Relaxed structures: InAs0.25P0.75/In0.875Al0.125As on InP(001)

Each layer is strained to the substrate's lattice, and an alloy is one quasirandom cell.

A superlattice of the two layers (Al3As30In45P18), relaxed in r2SCAN:
96
Lattice="8.3226 0 0 0 8.3226 0 0 0 36.536" pbc="T T T"
In 8.281 0.008 0.697
In 4.201 8.318 0.728
In 0.004 4.154 0.789
In 4.159 4.167 0.785
As 2.075 8.319 2.238
P 6.245 8.32 2.237
P 2.086 4.167 2.265
P 6.238 4.164 2.257
In 6.204 2.077 3.72
In 6.243 6.245 3.736
In 2.122 2.115 3.761
In 2.079 6.209 3.78
P 4.172 6.239 5.231
P 8.312 6.237 5.233
P 4.173 2.084 5.262
As 8.314 2.084 5.261
In 4.168 4.176 6.731
In 4.163 8.308 6.722
In 8.317 4.214 6.767
In 0 8.269 6.758
P 2.088 4.189 8.221
P 6.236 4.189 8.221
P 2.089 8.295 8.215
P 6.235 8.295 8.216
In 6.247 2.082 9.643
In 2.077 2.076 9.651
In 2.081 6.246 9.74
In 6.241 6.24 9.731
As 4.167 2.085 11.209
As 8.318 2.077 11.227
P 4.167 6.238 11.2
P 8.317 6.247 11.222
In 4.163 4.214 12.727
In 8.321 4.206 12.748
In 4.202 8.271 12.708
In 8.28 8.279 12.762
P 2.092 4.192 14.206
P 6.23 4.189 14.21
As 2.109 8.3 14.261
P 6.211 8.296 14.263
In 2.149 2.15 15.712
In 6.177 2.106 15.675
In 2.106 6.18 15.788
In 6.215 6.217 15.753
As 8.315 2.09 17.168
P 8.315 6.227 17.199
P 4.172 2.198 17.269
P 4.169 6.13 17.3
In 4.157 0.011 18.644
Al 4.167 4.156 18.653
In 8.314 4.19 18.709
In 0.006 8.288 18.676
As 2.193 4.151 20.141
As 6.125 4.161 20.143
As 2.089 0.009 20.234
As 6.235 0.001 20.215
In 2.107 6.217 21.75
In 6.215 6.223 21.747
In 2.097 2.106 21.791
In 6.227 2.1 21.753
As 8.302 2.088 23.342
As 4.164 6.241 23.341
As 8.319 6.232 23.294
As 4.183 2.08 23.369
In 4.188 4.176 24.918
In 8.294 4.182 24.904
In 4.185 8.306 24.92
In 8.295 8.3 24.908
As 2.078 4.161 26.431
As 2.086 0.001 26.453
As 6.243 4.263 26.531
As 6.231 8.219 26.552
In 2.104 2.094 28.006
In 6.222 2.092 28.003
In 2.1 6.23 28.009
Al 6.223 6.226 28.008
As 8.222 6.244 29.432
As 0.002 2.074 29.529
As 4.262 6.145 29.52
As 4.163 2.176 29.618
Al 4.177 4.184 31.032
In 8.31 4.185 31.042
In 4.182 8.297 31.046
In 8.301 8.294 31.052
As 2.185 4.187 32.487
As 6.139 4.165 32.508
As 2.08 8.304 32.594
As 6.242 8.321 32.639
In 2.101 2.111 34.109
In 6.222 2.124 34.143
In 2.095 6.215 34.148
In 6.229 6.201 34.145
As 0.006 2.119 35.684
As 4.155 2.101 35.726
As 4.166 6.223 35.727
As 8.319 6.206 35.706
